Relaxed surfaces of Ni5Ga2Al (Cmmm)

Miller indices refer to the conventional cell with roughly a = 6.7 Å, b = 7.5 Å, c = 3.8 Å. A slab's termination, or an adsorbate's site, needn't be the most stable one. Unless it was free, the lattice is the bulk crystal's, which may come from another functional.

A (221) slab (5 Al, 10 Ga and 25 Ni atoms), relaxed in r2SCAN:
40
Lattice="4.9796 0 0 0.5029 8.9209 0 0 0 22.4511" pbc="T T F"
Ga 4.32 0.604 6.902
Ga 1.776 4.863 7.042
Al 3.288 7.162 6.955
Ni 4.301 4.975 7.147
Ni 0.593 2.725 7.191
Ni 3.065 2.722 7.226
Ni 0.792 7.2 7.169
Ni 1.777 0.428 7.257
Ni 4.265 8.097 9.038
Ga 4.276 3.653 9.113
Ni 2.982 5.836 9.139
Ni 0.288 1.364 9.182
Al 2.786 1.356 9.172
Ni 0.516 5.817 9.158
Ni 1.735 3.549 9.268
Ga 1.75 7.986 9.26
Ni 3.756 2.286 11.149
Ga 4.253 6.761 11.093
Ni 0 0 11.226
Ni 2.49 0 11.226
Ni 0.251 4.46 11.226
Al 2.741 4.46 11.226
Ni 1.727 6.635 11.302
Ga 1.23 2.16 11.358
Ga 3.733 0.935 13.191
Ni 3.748 5.372 13.183
Ni 2.501 3.085 13.312
Ni 4.967 3.104 13.293
Ga 1.207 5.268 13.338
Al 2.696 7.565 13.279
Ni 5.195 7.556 13.269
Ni 1.217 0.824 13.413
Ni 2.417 6.199 15.225
Ni 3.705 8.493 15.194
Ni 4.69 1.721 15.282
Ni 1.181 3.946 15.304
Ni 4.89 6.196 15.26
Ga 3.706 4.058 15.41
Al 2.195 1.759 15.496
Ga 1.163 8.317 15.549

A (010) slab (3 Al, 6 Ga and 15 Ni atoms), relaxed in r2SCAN with the first 8 atoms held:
24
Lattice="3.7094 0 0 0 6.6772 0 0 0 23.4239" pbc="T T F"
Ga 1.855 3.339 10.685
Ni 0 1.669 10.892
Ni 0 5.008 10.892
Ga 1.855 0 11.099
Ni 0 0 12.739
Ni 1.855 1.835 12.739
Al 0 3.339 12.739
Ni 1.855 4.842 12.739
Ga 1.855 0 6.947
Ni 0 1.549 7.273
Ga 1.855 3.339 7.342
Ni 0 5.128 7.273
Ni 0 3.339 8.977
Al 0 0 9.068
Ni 1.855 1.533 9.074
Ni 1.855 5.144 9.074
Ga 1.855 0 14.375
Ni 0 1.663 14.583
Ni 0 5.014 14.583
Ga 1.855 3.339 14.79
Ni 1.855 1.461 16.282
Ni 0 3.339 16.348
Ni 1.855 5.216 16.282
Al 0 0 16.615

A (110) slab (6 Al, 12 Ga and 30 Ni atoms), relaxed in r2SCAN:
48
Lattice="4.9796 0 0 0 7.4188 0 0 0 28.8425" pbc="T T F"
Ni 4.882 0 7.209
Ni 2.425 0 7.275
Ga 1.185 1.895 8.032
Ga 1.185 5.524 8.032
Ni 3.739 1.792 8.416
Ni 3.739 5.627 8.416
Ni 0.247 3.709 9.384
Al 2.719 3.709 9.352
Ni 0.228 0 9.529
Al 2.675 0 9.563
Ni 1.71 1.905 10.602
Ni 1.71 5.513 10.602
Ga 4.245 1.879 10.836
Ga 4.245 5.54 10.836
Ni 0.509 0 11.94
Ni 0.486 3.709 11.941
Ni 2.978 3.709 11.936
Ni 3.003 0 11.964
Ga 1.718 1.854 13.049
Ga 1.718 5.565 13.049
Ni 4.251 1.848 13.302
Ni 4.251 5.571 13.302
Ni 0.757 0 14.424
Al 3.243 0 14.44
Ni 0.752 3.709 14.419
Al 3.245 3.709 14.403
Ni 2.237 1.862 15.541
Ni 2.237 5.557 15.541
Ga 4.771 1.855 15.794
Ga 4.771 5.563 15.794
Ni 1.023 0 16.901
Ni 3.511 0 16.906
Ni 1 3.709 16.902
Ni 3.485 3.709 16.878
Ga 2.243 1.83 18.006
Ga 2.243 5.589 18.006
Ni 4.778 1.804 18.241
Ni 4.778 5.615 18.241
Ni 1.281 3.709 19.314
Al 3.813 3.709 19.279
Ni 1.262 0 19.458
Al 3.769 0 19.49
Ni 2.749 1.917 20.426
Ni 2.749 5.502 20.426
Ga 0.324 1.815 20.81
Ga 0.324 5.604 20.81
Ni 1.607 3.709 21.633
Ni 4.063 3.709 21.568

A (001) slab (3 Al, 6 Ga and 15 Ni atoms), relaxed in r2SCAN with the first 8 atoms held:
24
Lattice="4.9796 0 0 -0.5029 4.9542 0 0 0 23.2535" pbc="T T F"
Ni 0 0 10.699
Ni 2.49 0 10.699
Ni -0.251 2.477 10.699
Al 2.238 2.477 10.699
Ga 3.763 1.1 12.554
Ni 1.23 1.361 12.554
Ni 3.247 3.593 12.554
Ga 0.714 3.855 12.554
Al 2.238 2.477 6.837
Ni 0 0 7.087
Ni 2.49 0 7.112
Ni -0.251 2.477 7.112
Ni 1.246 1.379 8.833
Ni 3.231 3.575 8.833
Ga 3.758 1.104 8.857
Ga 0.719 3.85 8.857
Ni 2.49 0 14.387
Ni -0.251 2.477 14.387
Al 2.238 2.477 14.403
Ni 0 0 14.46
Ni 1.214 1.343 16.181
Ni 3.263 3.611 16.181
Ga 3.705 1.152 16.316
Ga 0.772 3.802 16.316
